Relaxed structures from a DFT study of MeSH adsorbed on Mo(110), with half a layer of O in threefold hollows (2×1)

They can include metastable forms and reference structures, such as a clean host or a free molecule. Learned potentials proposed many of the starting structures, and made any amorphous part.

A slab (CH4Mo64O8S), relaxed in r2SCAN+rVV10 with the first 32 atoms held:
78
Lattice="10.8912 0 0 -3.6304 10.2683 0 0 0 29" pbc="T T F"
Mo 0.908 1.284 5
Mo 3.63 1.284 5
Mo 6.353 1.284 5
Mo 9.076 1.284 5
Mo 0 3.851 5
Mo 2.723 3.851 5
Mo 5.446 3.851 5
Mo 8.168 3.851 5
Mo -0.908 6.418 5
Mo 1.815 6.418 5
Mo 4.538 6.418 5
Mo 7.261 6.418 5
Mo -1.815 8.985 5
Mo 0.908 8.985 5
Mo 3.63 8.985 5
Mo 6.353 8.985 5
Mo 0 0 7.223
Mo 2.723 0 7.223
Mo 5.446 0 7.223
Mo 8.168 0 7.223
Mo -0.908 2.567 7.223
Mo 1.815 2.567 7.223
Mo 4.538 2.567 7.223
Mo 7.261 2.567 7.223
Mo -1.815 5.134 7.223
Mo 0.908 5.134 7.223
Mo 3.63 5.134 7.223
Mo 6.353 5.134 7.223
Mo -2.723 7.701 7.223
Mo 0 7.701 7.223
Mo 2.723 7.701 7.223
Mo 5.446 7.701 7.223
Mo 3.613 1.296 9.429
Mo 9.054 1.298 9.428
Mo 2.712 3.867 9.44
Mo 8.149 3.866 9.43
Mo 1.811 6.422 9.442
Mo 7.244 6.433 9.425
Mo 0.886 9.001 9.423
Mo 6.337 9.011 9.423
Mo 0.904 1.292 9.48
Mo 6.343 1.292 9.487
Mo -0.006 3.856 9.482
Mo 5.427 3.872 9.495
Mo -0.91 6.423 9.481
Mo 4.543 6.431 9.48
Mo -1.822 8.992 9.483
Mo 3.624 8.996 9.477
Mo 5.333 0.075 11.636
Mo 10.775 0.079 11.628
Mo 4.422 2.646 11.634
Mo 9.858 2.638 11.625
Mo 8.951 5.223 11.629
Mo 2.614 7.795 11.598
Mo 8.066 7.778 11.624
Mo 1.814 2.521 11.684
Mo 7.269 2.534 11.7
Mo 0.901 5.105 11.677
Mo 6.364 5.106 11.694
Mo 0.014 7.669 11.691
Mo 5.462 7.667 11.677
Mo -0.889 10.233 11.697
Mo 4.552 10.239 11.696
Mo 3.498 5.169 11.75
O 1.301 0.901 12.812
O 6.739 0.906 12.818
O 0.38 3.451 12.815
O 5.844 3.476 12.823
O -0.496 6.041 12.822
O -1.417 8.61 12.815
O 4.035 8.607 12.807
O 5.035 6.09 12.857
S 2.775 5.012 14.224
H 1.496 4.594 14.338
H 1.785 7.201 14.512
H 3.541 7.16 14.825
C 2.596 6.648 14.989
H 2.406 6.518 16.052

A slab (CH4Mo64O8S), relaxed in r2SCAN+rVV10 with the first 32 atoms held:
78
Lattice="10.8912 0 0 -3.6304 10.2683 0 0 0 29" pbc="T T F"
Mo 0.908 1.284 5
Mo 3.63 1.284 5
Mo 6.353 1.284 5
Mo 9.076 1.284 5
Mo 0 3.851 5
Mo 2.723 3.851 5
Mo 5.446 3.851 5
Mo 8.168 3.851 5
Mo -0.908 6.418 5
Mo 1.815 6.418 5
Mo 4.538 6.418 5
Mo 7.261 6.418 5
Mo -1.815 8.985 5
Mo 0.908 8.985 5
Mo 3.63 8.985 5
Mo 6.353 8.985 5
Mo 0 0 7.223
Mo 2.723 0 7.223
Mo 5.446 0 7.223
Mo 8.168 0 7.223
Mo -0.908 2.567 7.223
Mo 1.815 2.567 7.223
Mo 4.538 2.567 7.223
Mo 7.261 2.567 7.223
Mo -1.815 5.134 7.223
Mo 0.908 5.134 7.223
Mo 3.63 5.134 7.223
Mo 6.353 5.134 7.223
Mo -2.723 7.701 7.223
Mo 0 7.701 7.223
Mo 2.723 7.701 7.223
Mo 5.446 7.701 7.223
Mo 3.614 1.299 9.422
Mo 9.07 1.287 9.448
Mo 2.706 3.877 9.425
Mo 8.146 3.868 9.422
Mo 1.793 6.431 9.429
Mo 7.243 6.431 9.429
Mo 0.889 8.995 9.424
Mo 6.339 9.005 9.443
Mo 0.914 1.298 9.48
Mo 6.352 1.289 9.479
Mo -0.006 3.862 9.477
Mo 5.439 3.859 9.482
Mo -0.917 6.424 9.487
Mo 4.535 6.427 9.48
Mo -1.833 9.005 9.494
Mo 3.624 8.991 9.482
Mo 5.322 0.082 11.621
Mo 4.436 2.647 11.621
Mo 9.874 2.672 11.597
Mo 3.516 5.213 11.632
Mo 8.964 5.212 11.638
Mo 2.6 7.774 11.625
Mo 8.055 7.784 11.631
Mo 10.779 0.042 11.747
Mo 1.832 2.53 11.678
Mo 7.273 2.541 11.692
Mo 0.92 5.098 11.702
Mo 6.371 5.105 11.694
Mo 0.01 7.664 11.699
Mo 5.445 7.662 11.681
Mo -0.887 10.236 11.687
Mo 4.535 10.248 11.705
O 6.729 0.916 12.808
O 0.406 3.459 12.817
O 5.841 3.483 12.812
O -0.521 6.038 12.823
O 4.935 6.041 12.815
O -1.412 8.606 12.829
O 4.011 8.581 12.816
O 1.426 0.94 12.857
S 9.744 0.198 14.078
H -0.335 1.181 14.523
H 6.209 8.212 14.772
H -3.051 8.95 14.832
C 6.786 9.09 15.063
H 6.624 9.308 16.117

A slab (CH4Mo64O8S), relaxed in r2SCAN+rVV10 with the first 32 atoms held:
78
Lattice="10.8912 0 0 -3.6304 10.2683 0 0 0 29" pbc="T T F"
Mo 0.908 1.284 5
Mo 3.63 1.284 5
Mo 6.353 1.284 5
Mo 9.076 1.284 5
Mo 0 3.851 5
Mo 2.723 3.851 5
Mo 5.446 3.851 5
Mo 8.168 3.851 5
Mo -0.908 6.418 5
Mo 1.815 6.418 5
Mo 4.538 6.418 5
Mo 7.261 6.418 5
Mo -1.815 8.985 5
Mo 0.908 8.985 5
Mo 3.63 8.985 5
Mo 6.353 8.985 5
Mo 0 0 7.223
Mo 2.723 0 7.223
Mo 5.446 0 7.223
Mo 8.168 0 7.223
Mo -0.908 2.567 7.223
Mo 1.815 2.567 7.223
Mo 4.538 2.567 7.223
Mo 7.261 2.567 7.223
Mo -1.815 5.134 7.223
Mo 0.908 5.134 7.223
Mo 3.63 5.134 7.223
Mo 6.353 5.134 7.223
Mo -2.723 7.701 7.223
Mo 0 7.701 7.223
Mo 2.723 7.701 7.223
Mo 5.446 7.701 7.223
Mo 3.613 1.299 9.434
Mo 9.062 1.311 9.42
Mo 2.715 3.858 9.441
Mo 8.147 3.863 9.422
Mo 1.814 6.433 9.445
Mo 7.241 6.431 9.421
Mo 0.895 8.995 9.433
Mo 6.334 9.004 9.422
Mo 0.901 1.288 9.481
Mo 6.345 1.291 9.483
Mo -0.002 3.855 9.472
Mo 5.424 3.867 9.498
Mo -0.918 6.428 9.472
Mo 4.517 6.434 9.511
Mo -1.824 8.995 9.479
Mo 3.634 9.008 9.469
Mo 5.334 0.06 11.636
Mo 10.785 0.082 11.623
Mo 9.863 2.645 11.621
Mo 4.422 2.66 11.649
Mo 0.855 5.077 11.615
Mo 8.948 5.212 11.628
Mo 8.048 7.782 11.619
Mo 1.831 2.535 11.701
Mo 7.274 2.53 11.696
Mo 6.383 5.099 11.684
Mo -0.021 7.668 11.677
Mo 5.46 7.674 11.675
Mo 2.569 7.768 11.691
Mo -0.887 10.231 11.702
Mo 4.553 10.237 11.677
Mo 3.525 5.169 11.758
O 1.297 0.904 12.812
O 6.736 0.902 12.807
O 0.395 3.465 12.809
O 5.859 3.473 12.828
O -0.515 6.036 12.816
O -1.431 8.607 12.816
O 4.11 8.656 12.834
O 5.085 6.063 12.862
S 2.506 6.301 13.752
H 1.333 5.937 14.315
H 4.232 7.393 14.934
C 3.503 6.648 15.238
H 3.992 5.732 15.559
H 2.832 7.044 15.997

A slab (CH4Mo64O8S), relaxed in r2SCAN+rVV10 with the first 32 atoms held:
78
Lattice="10.8912 0 0 -3.6304 10.2683 0 0 0 29" pbc="T T F"
Mo 0.908 1.284 5
Mo 3.63 1.284 5
Mo 6.353 1.284 5
Mo 9.076 1.284 5
Mo 0 3.851 5
Mo 2.723 3.851 5
Mo 5.446 3.851 5
Mo 8.168 3.851 5
Mo -0.908 6.418 5
Mo 1.815 6.418 5
Mo 4.538 6.418 5
Mo 7.261 6.418 5
Mo -1.815 8.985 5
Mo 0.908 8.985 5
Mo 3.63 8.985 5
Mo 6.353 8.985 5
Mo 0 0 7.223
Mo 2.723 0 7.223
Mo 5.446 0 7.223
Mo 8.168 0 7.223
Mo -0.908 2.567 7.223
Mo 1.815 2.567 7.223
Mo 4.538 2.567 7.223
Mo 7.261 2.567 7.223
Mo -1.815 5.134 7.223
Mo 0.908 5.134 7.223
Mo 3.63 5.134 7.223
Mo 6.353 5.134 7.223
Mo -2.723 7.701 7.223
Mo 0 7.701 7.223
Mo 2.723 7.701 7.223
Mo 5.446 7.701 7.223
Mo 9.059 1.294 9.403
Mo 8.153 3.865 9.413
Mo 1.807 6.432 9.438
Mo 7.242 6.438 9.421
Mo 0.888 9.005 9.429
Mo 6.331 9.001 9.418
Mo 0.891 1.278 9.46
Mo 3.605 1.298 9.453
Mo 6.341 1.294 9.485
Mo 0.004 3.852 9.473
Mo 2.719 3.859 9.473
Mo 5.43 3.871 9.504
Mo -0.921 6.431 9.472
Mo 4.533 6.43 9.484
Mo -1.823 8.991 9.479
Mo 3.627 8.996 9.477
Mo 5.343 0.087 11.649
Mo 10.78 0.102 11.608
Mo 9.879 2.647 11.598
Mo 8.949 5.23 11.61
Mo 2.598 7.791 11.636
Mo 8.057 7.783 11.629
Mo 7.302 2.529 11.671
Mo 4.487 2.611 11.714
Mo 0.844 5.12 11.665
Mo 6.368 5.105 11.676
Mo -0.001 7.696 11.687
Mo 5.46 7.666 11.678
Mo 4.552 10.226 11.683
Mo -0.907 10.252 11.701
Mo 1.807 2.554 11.755
Mo 3.497 5.207 11.751
O 1.277 0.861 12.839
O 6.763 0.904 12.817
O 0.305 3.494 12.812
O 6.002 3.477 12.848
O -0.538 6.077 12.806
H 2.322 6.195 12.785
O -1.436 8.622 12.809
O 4.046 8.617 12.811
O 5.061 6.083 12.85
S 3.214 3.476 13.552
C 3.973 2.95 15.131
H 5.035 3.175 15.071
H 3.803 1.88 15.237
H 3.488 3.501 15.933

A slab (CH4Mo64O8S), relaxed in rev-vdW-DF2 with the first 32 atoms held:
78
Lattice="10.9054 0 0 -3.6351 10.2817 0 0 0 29.0377" pbc="T T F"
Mo 0.909 1.286 5.007
Mo 3.635 1.286 5.007
Mo 6.361 1.286 5.007
Mo 9.088 1.286 5.007
Mo 0 3.856 5.007
Mo 2.727 3.856 5.007
Mo 5.453 3.856 5.007
Mo 8.179 3.856 5.007
Mo -0.909 6.426 5.007
Mo 1.817 6.426 5.007
Mo 4.544 6.426 5.007
Mo 7.27 6.426 5.007
Mo -1.817 8.997 5.007
Mo 0.909 8.997 5.007
Mo 3.635 8.997 5.007
Mo 6.361 8.997 5.007
Mo 0 0 7.232
Mo 2.727 0 7.232
Mo 5.453 0 7.232
Mo 8.179 0 7.232
Mo -0.909 2.57 7.232
Mo 1.817 2.57 7.232
Mo 4.544 2.57 7.232
Mo 7.27 2.57 7.232
Mo -1.817 5.141 7.232
Mo 0.909 5.141 7.232
Mo 3.635 5.141 7.232
Mo 6.361 5.141 7.232
Mo -2.727 7.711 7.232
Mo 0 7.711 7.232
Mo 2.727 7.711 7.232
Mo 5.453 7.711 7.232
Mo 3.616 1.298 9.441
Mo 9.064 1.302 9.439
Mo 8.157 3.871 9.44
Mo 7.251 6.443 9.436
Mo 0.886 9.014 9.435
Mo 6.343 9.024 9.433
Mo 0.904 1.294 9.491
Mo 6.349 1.294 9.5
Mo -0.008 3.861 9.493
Mo 2.714 3.874 9.451
Mo 5.433 3.877 9.506
Mo -0.913 6.432 9.493
Mo 1.813 6.431 9.452
Mo 4.546 6.439 9.492
Mo -1.826 9.004 9.495
Mo 3.627 9.008 9.489
Mo 10.786 0.085 11.643
Mo 4.423 2.658 11.649
Mo 9.867 2.65 11.641
Mo 8.957 5.233 11.645
Mo 2.615 7.808 11.617
Mo 8.071 7.798 11.639
Mo 5.336 0.083 11.651
Mo 1.808 2.533 11.694
Mo 7.27 2.545 11.709
Mo 0.889 5.115 11.683
Mo 6.363 5.12 11.703
Mo 0.008 7.686 11.701
Mo 5.46 7.685 11.687
Mo -0.899 10.254 11.707
Mo 4.549 10.259 11.706
Mo 3.495 5.181 11.77
O 1.305 0.906 12.836
O 6.752 0.912 12.841
O 0.385 3.464 12.841
O 5.858 3.483 12.847
O -0.498 6.052 12.843
O -1.415 8.624 12.838
O 4.041 8.622 12.831
O 5.045 6.105 12.88
S 2.853 4.952 14.263
H 1.583 4.472 14.383
H 1.722 7.086 14.598
H 3.497 7.157 14.884
C 2.583 6.577 15.054
H 2.422 6.418 16.127

A slab (CH4Mo64O8S), relaxed in vdW-DF2 with the first 32 atoms held:
78
Lattice="11.1831 0 0 -3.7277 10.5435 0 0 0 29.7772" pbc="T T F"
Mo 0.932 1.318 5.134
Mo 3.727 1.318 5.134
Mo 6.523 1.318 5.134
Mo 9.319 1.318 5.134
Mo 0 3.954 5.134
Mo 2.796 3.954 5.134
Mo 5.592 3.954 5.134
Mo 8.387 3.954 5.134
Mo -0.932 6.59 5.134
Mo 1.864 6.59 5.134
Mo 4.66 6.59 5.134
Mo 7.456 6.59 5.134
Mo -1.864 9.226 5.134
Mo 0.932 9.226 5.134
Mo 3.727 9.226 5.134
Mo 6.523 9.226 5.134
Mo 0 0 7.417
Mo 2.796 0 7.417
Mo 5.592 0 7.417
Mo 8.387 0 7.417
Mo -0.932 2.636 7.417
Mo 1.864 2.636 7.417
Mo 4.66 2.636 7.417
Mo 7.456 2.636 7.417
Mo -1.864 5.272 7.417
Mo 0.932 5.272 7.417
Mo 3.727 5.272 7.417
Mo 6.523 5.272 7.417
Mo -2.796 7.907 7.417
Mo 0 7.907 7.417
Mo 2.796 7.907 7.417
Mo 5.592 7.907 7.417
Mo 0.931 1.327 9.735
Mo 3.708 1.331 9.681
Mo 6.515 1.326 9.744
Mo 9.296 1.337 9.683
Mo -0.004 3.96 9.737
Mo 2.784 3.976 9.693
Mo 5.575 3.977 9.748
Mo 8.365 3.97 9.682
Mo -0.934 6.597 9.735
Mo 1.862 6.596 9.693
Mo 4.663 6.601 9.742
Mo 7.437 6.608 9.677
Mo -1.868 9.233 9.738
Mo 0.908 9.244 9.675
Mo 3.724 9.239 9.733
Mo 6.504 9.255 9.673
Mo 11.045 0.082 11.942
Mo 4.517 2.723 11.941
Mo 10.105 2.717 11.945
Mo 9.169 5.36 11.943
Mo 2.665 8.003 11.915
Mo 8.262 7.996 11.934
Mo 5.458 0.076 11.951
Mo 1.872 2.58 11.995
Mo 7.475 2.594 12.013
Mo 0.928 5.226 11.979
Mo 6.546 5.237 12.003
Mo 0.028 7.866 12.004
Mo 5.62 7.869 11.989
Mo -0.901 10.5 12.012
Mo 4.685 10.505 12.013
Mo 3.558 5.298 12.086
O 1.334 0.914 13.134
O 6.917 0.919 13.14
O 0.402 3.547 13.139
O 6.005 3.559 13.14
O -0.512 6.191 13.136
O -1.453 8.829 13.135
O 4.139 8.825 13.13
O 5.173 6.255 13.171
S 3.068 4.998 14.776
H 1.808 4.526 14.922
H 1.894 7.125 15.139
H 3.667 7.261 15.305
C 2.791 6.665 15.55
H 2.702 6.534 16.626

A slab (CH4Mo64O8S), relaxed in RPBE with the first 32 atoms held:
78
Lattice="10.9969 0 0 -3.6656 10.3679 0 0 0 29.2813" pbc="T T F"
Mo 0.917 1.297 5.048
Mo 3.665 1.297 5.048
Mo 6.415 1.297 5.048
Mo 9.164 1.297 5.048
Mo 0 3.888 5.048
Mo 2.749 3.888 5.048
Mo 5.499 3.888 5.048
Mo 8.247 3.888 5.048
Mo -0.917 6.48 5.048
Mo 1.833 6.48 5.048
Mo 4.582 6.48 5.048
Mo 7.331 6.48 5.048
Mo -1.833 9.072 5.048
Mo 0.917 9.072 5.048
Mo 3.665 9.072 5.048
Mo 6.415 9.072 5.048
Mo 0 0 7.293
Mo 2.749 0 7.293
Mo 5.499 0 7.293
Mo 8.247 0 7.293
Mo -0.917 2.592 7.293
Mo 1.833 2.592 7.293
Mo 4.582 2.592 7.293
Mo 7.331 2.592 7.293
Mo -1.833 5.184 7.293
Mo 0.917 5.184 7.293
Mo 3.665 5.184 7.293
Mo 6.415 5.184 7.293
Mo -2.749 7.776 7.293
Mo 0 7.776 7.293
Mo 2.749 7.776 7.293
Mo 5.499 7.776 7.293
Mo 3.646 1.31 9.522
Mo 9.14 1.313 9.519
Mo 2.736 3.91 9.537
Mo 8.225 3.903 9.518
Mo 1.831 6.484 9.538
Mo 7.312 6.498 9.515
Mo 0.895 9.089 9.517
Mo 6.396 9.1 9.512
Mo 0.912 1.306 9.571
Mo 6.403 1.304 9.579
Mo -0.008 3.894 9.574
Mo 5.479 3.91 9.585
Mo -0.92 6.487 9.572
Mo 4.583 6.492 9.578
Mo -1.84 9.08 9.574
Mo 3.658 9.084 9.57
Mo 5.383 0.081 11.743
Mo 10.879 0.086 11.733
Mo 4.461 2.683 11.738
Mo 9.952 2.672 11.732
Mo 9.033 5.276 11.731
Mo 2.64 7.87 11.715
Mo 8.143 7.865 11.727
Mo 1.821 2.548 11.792
Mo 7.332 2.559 11.804
Mo 0.897 5.149 11.787
Mo 6.418 5.159 11.795
Mo 0.009 7.744 11.799
Mo 5.51 7.747 11.782
Mo -0.906 10.335 11.805
Mo 4.587 10.339 11.803
Mo 3.518 5.219 11.895
O 1.32 0.905 12.943
O 6.81 0.911 12.946
O 0.389 3.487 12.947
O 5.919 3.506 12.948
O -0.505 6.094 12.945
O -1.423 8.689 12.943
O 4.08 8.689 12.937
O 5.108 6.161 12.984
S 3.003 4.864 14.498
H 1.746 4.372 14.623
H 1.864 6.961 15.057
H 3.643 7.024 15.293
C 2.74 6.424 15.436
H 2.616 6.169 16.495

A slab (Mo64O8), relaxed in RPBE with the first 32 atoms held:
72
Lattice="10.9969 0 0 -3.6656 10.3679 0 0 0 29.2813" pbc="T T F"
Mo 0.917 1.297 5.048
Mo 3.665 1.297 5.048
Mo 6.415 1.297 5.048
Mo 9.164 1.297 5.048
Mo 0 3.888 5.048
Mo 2.749 3.888 5.048
Mo 5.499 3.888 5.048
Mo 8.247 3.888 5.048
Mo -0.917 6.48 5.048
Mo 1.833 6.48 5.048
Mo 4.582 6.48 5.048
Mo 7.331 6.48 5.048
Mo -1.833 9.072 5.048
Mo 0.917 9.072 5.048
Mo 3.665 9.072 5.048
Mo 6.415 9.072 5.048
Mo 0 0 7.293
Mo 2.749 0 7.293
Mo 5.499 0 7.293
Mo 8.247 0 7.293
Mo -0.917 2.592 7.293
Mo 1.833 2.592 7.293
Mo 4.582 2.592 7.293
Mo 7.331 2.592 7.293
Mo -1.833 5.184 7.293
Mo 0.917 5.184 7.293
Mo 3.665 5.184 7.293
Mo 6.415 5.184 7.293
Mo -2.749 7.776 7.293
Mo 0 7.776 7.293
Mo 2.749 7.776 7.293
Mo 5.499 7.776 7.293
Mo 3.643 1.315 9.522
Mo 9.141 1.315 9.522
Mo 2.726 3.907 9.522
Mo 8.225 3.907 9.522
Mo 1.81 6.499 9.522
Mo 7.308 6.499 9.522
Mo 0.893 9.091 9.522
Mo 6.392 9.091 9.522
Mo 0.908 1.306 9.576
Mo 6.407 1.306 9.577
Mo -0.008 3.898 9.577
Mo 5.49 3.898 9.577
Mo -0.925 6.49 9.577
Mo 4.574 6.49 9.577
Mo -1.841 9.082 9.576
Mo 3.657 9.082 9.577
Mo 5.382 0.094 11.738
Mo 10.881 0.094 11.738
Mo 4.466 2.686 11.738
Mo 9.964 2.686 11.738
Mo 3.549 5.278 11.738
Mo 9.048 5.278 11.739
Mo 2.633 7.87 11.738
Mo 8.131 7.87 11.738
Mo 1.841 2.568 11.805
Mo 7.339 2.569 11.805
Mo 0.924 5.161 11.805
Mo 6.423 5.161 11.805
Mo 0.008 7.753 11.805
Mo 5.506 7.753 11.805
Mo -0.909 10.345 11.805
Mo 4.59 10.345 11.805
O 1.321 0.924 12.94
O 6.819 0.924 12.94
O 0.405 3.516 12.94
O 5.903 3.516 12.94
O -0.512 6.108 12.94
O 4.987 6.108 12.94
O -1.428 8.7 12.94
O 4.07 8.7 12.94

A slab (CH4Mo64O8S), relaxed in rev-vdW-DF2 with the first 32 atoms held:
78
Lattice="10.9054 0 0 -3.6351 10.2817 0 0 0 29.0377" pbc="T T F"
Mo 0.909 1.286 5.007
Mo 3.635 1.286 5.007
Mo 6.361 1.286 5.007
Mo 9.088 1.286 5.007
Mo 0 3.856 5.007
Mo 2.727 3.856 5.007
Mo 5.453 3.856 5.007
Mo 8.179 3.856 5.007
Mo -0.909 6.426 5.007
Mo 1.817 6.426 5.007
Mo 4.544 6.426 5.007
Mo 7.27 6.426 5.007
Mo -1.817 8.997 5.007
Mo 0.909 8.997 5.007
Mo 3.635 8.997 5.007
Mo 6.361 8.997 5.007
Mo 0 0 7.232
Mo 2.727 0 7.232
Mo 5.453 0 7.232
Mo 8.179 0 7.232
Mo -0.909 2.57 7.232
Mo 1.817 2.57 7.232
Mo 4.544 2.57 7.232
Mo 7.27 2.57 7.232
Mo -1.817 5.141 7.232
Mo 0.909 5.141 7.232
Mo 3.635 5.141 7.232
Mo 6.361 5.141 7.232
Mo -2.727 7.711 7.232
Mo 0 7.711 7.232
Mo 2.727 7.711 7.232
Mo 5.453 7.711 7.232
Mo 9.069 1.296 9.415
Mo 8.161 3.87 9.424
Mo 1.809 6.441 9.45
Mo 7.249 6.448 9.432
Mo 0.888 9.019 9.44
Mo 6.337 9.014 9.428
Mo 0.892 1.281 9.472
Mo 3.607 1.301 9.464
Mo 6.347 1.296 9.498
Mo 0.003 3.856 9.483
Mo 2.722 3.865 9.485
Mo 5.435 3.877 9.514
Mo -0.922 6.439 9.484
Mo 4.537 6.438 9.495
Mo -1.827 9.003 9.492
Mo 3.63 9.007 9.488
Mo 10.79 0.106 11.624
Mo 9.887 2.661 11.612
Mo 8.956 5.244 11.625
Mo 8.061 7.804 11.644
Mo 5.346 0.095 11.668
Mo 7.305 2.539 11.682
Mo 4.495 2.617 11.723
Mo 0.836 5.134 11.677
Mo 6.366 5.117 11.687
Mo -0.009 7.712 11.698
Mo 5.457 7.682 11.688
Mo 2.597 7.811 11.651
Mo 4.55 10.244 11.691
Mo -0.916 10.272 11.713
Mo 1.799 2.564 11.768
Mo 3.503 5.217 11.766
O 6.781 0.909 12.841
O 0.307 3.503 12.839
O -0.54 6.088 12.831
H 2.309 6.197 12.799
O -1.435 8.637 12.834
O 4.055 8.632 12.836
O 1.279 0.869 12.864
O 6.011 3.485 12.871
O 5.065 6.095 12.875
S 3.216 3.484 13.563
H 5.034 3.208 15.116
C 3.967 2.963 15.162
H 3.811 1.882 15.263
H 3.456 3.51 15.962

A slab (CH4Mo64O8S), relaxed in vdW-DF2 with the first 32 atoms held:
78
Lattice="11.1831 0 0 -3.7277 10.5435 0 0 0 29.7772" pbc="T T F"
Mo 0.932 1.318 5.134
Mo 3.727 1.318 5.134
Mo 6.523 1.318 5.134
Mo 9.319 1.318 5.134
Mo 0 3.954 5.134
Mo 2.796 3.954 5.134
Mo 5.592 3.954 5.134
Mo 8.387 3.954 5.134
Mo -0.932 6.59 5.134
Mo 1.864 6.59 5.134
Mo 4.66 6.59 5.134
Mo 7.456 6.59 5.134
Mo -1.864 9.226 5.134
Mo 0.932 9.226 5.134
Mo 3.727 9.226 5.134
Mo 6.523 9.226 5.134
Mo 0 0 7.417
Mo 2.796 0 7.417
Mo 5.592 0 7.417
Mo 8.387 0 7.417
Mo -0.932 2.636 7.417
Mo 1.864 2.636 7.417
Mo 4.66 2.636 7.417
Mo 7.456 2.636 7.417
Mo -1.864 5.272 7.417
Mo 0.932 5.272 7.417
Mo 3.727 5.272 7.417
Mo 6.523 5.272 7.417
Mo -2.796 7.907 7.417
Mo 0 7.907 7.417
Mo 2.796 7.907 7.417
Mo 5.592 7.907 7.417
Mo 0.906 1.315 9.714
Mo 3.697 1.347 9.711
Mo 6.506 1.339 9.746
Mo 9.296 1.329 9.655
Mo 2.795 3.947 9.728
Mo 0.009 3.951 9.73
Mo 5.599 3.968 9.744
Mo 8.378 3.969 9.668
Mo -0.939 6.603 9.726
Mo 1.849 6.607 9.686
Mo 4.648 6.59 9.745
Mo 7.436 6.616 9.668
Mo -1.866 9.233 9.731
Mo 0.912 9.245 9.677
Mo 3.721 9.235 9.739
Mo 6.494 9.234 9.675
Mo 11.049 0.123 11.917
Mo 10.14 2.719 11.921
Mo 9.194 5.389 11.91
Mo 8.256 7.989 11.943
Mo 5.467 0.088 11.95
Mo 7.505 2.602 11.988
Mo 0.914 5.242 11.993
Mo 6.561 5.238 11.981
Mo 3.627 5.361 11.973
Mo 0.011 7.902 11.993
Mo 5.631 7.883 12.004
Mo 2.65 8.021 11.956
Mo -0.931 10.517 11.999
Mo 4.679 10.502 11.998
Mo 1.906 2.63 12.111
Mo 4.571 2.702 12.088
O 6.935 0.928 13.134
O 0.314 3.578 13.144
O -0.525 6.231 13.121
O 5.156 6.214 13.136
H 2.414 6.306 13.072
O -1.47 8.843 13.128
O 4.167 8.845 13.142
O 1.301 0.865 13.158
O 6.172 3.596 13.178
S 3.278 3.175 14.178
H 2.929 0.915 15.09
H 4.606 1.498 15.382
C 3.55 1.76 15.38
H 3.249 2.131 16.358

A slab (CH4Mo64O8S), relaxed in RPBE with the first 32 atoms held:
78
Lattice="10.9969 0 0 -3.6656 10.3679 0 0 0 29.2813" pbc="T T F"
Mo 0.917 1.297 5.048
Mo 3.665 1.297 5.048
Mo 6.415 1.297 5.048
Mo 9.164 1.297 5.048
Mo 0 3.888 5.048
Mo 2.749 3.888 5.048
Mo 5.499 3.888 5.048
Mo 8.247 3.888 5.048
Mo -0.917 6.48 5.048
Mo 1.833 6.48 5.048
Mo 4.582 6.48 5.048
Mo 7.331 6.48 5.048
Mo -1.833 9.072 5.048
Mo 0.917 9.072 5.048
Mo 3.665 9.072 5.048
Mo 6.415 9.072 5.048
Mo 0 0 7.293
Mo 2.749 0 7.293
Mo 5.499 0 7.293
Mo 8.247 0 7.293
Mo -0.917 2.592 7.293
Mo 1.833 2.592 7.293
Mo 4.582 2.592 7.293
Mo 7.331 2.592 7.293
Mo -1.833 5.184 7.293
Mo 0.917 5.184 7.293
Mo 3.665 5.184 7.293
Mo 6.415 5.184 7.293
Mo -2.749 7.776 7.293
Mo 0 7.776 7.293
Mo 2.749 7.776 7.293
Mo 5.499 7.776 7.293
Mo 3.637 1.313 9.549
Mo 9.144 1.307 9.492
Mo 8.23 3.903 9.503
Mo 1.825 6.494 9.532
Mo 7.31 6.503 9.511
Mo 0.895 9.095 9.521
Mo 6.391 9.091 9.507
Mo 0.899 1.292 9.552
Mo 6.399 1.307 9.579
Mo 0.005 3.888 9.564
Mo 2.746 3.896 9.571
Mo 5.481 3.91 9.598
Mo -0.928 6.493 9.564
Mo 4.577 6.493 9.574
Mo -1.841 9.079 9.572
Mo 3.661 9.083 9.568
Mo 10.883 0.109 11.714
Mo 9.973 2.683 11.701
Mo 9.033 5.291 11.713
Mo 2.622 7.871 11.744
Mo 8.133 7.869 11.733
Mo 5.395 0.095 11.758
Mo 4.537 2.636 11.836
Mo 7.369 2.555 11.778
Mo 0.841 5.172 11.776
Mo 6.421 5.156 11.783
Mo 5.505 7.74 11.783
Mo -0.008 7.771 11.795
Mo 4.59 10.323 11.787
Mo -0.926 10.352 11.812
Mo 1.818 2.582 11.878
Mo 3.529 5.255 11.869
O 6.843 0.906 12.945
O 0.304 3.522 12.945
O -0.541 6.131 12.937
H 2.339 6.247 12.888
O -1.443 8.7 12.94
O 4.095 8.697 12.939
O 1.289 0.864 12.972
O 6.083 3.512 12.982
O 5.122 6.145 12.982
S 3.25 3.517 13.671
C 3.875 3.128 15.372
H 4.95 3.335 15.388
H 3.67 2.07 15.568
H 3.331 3.769 16.075
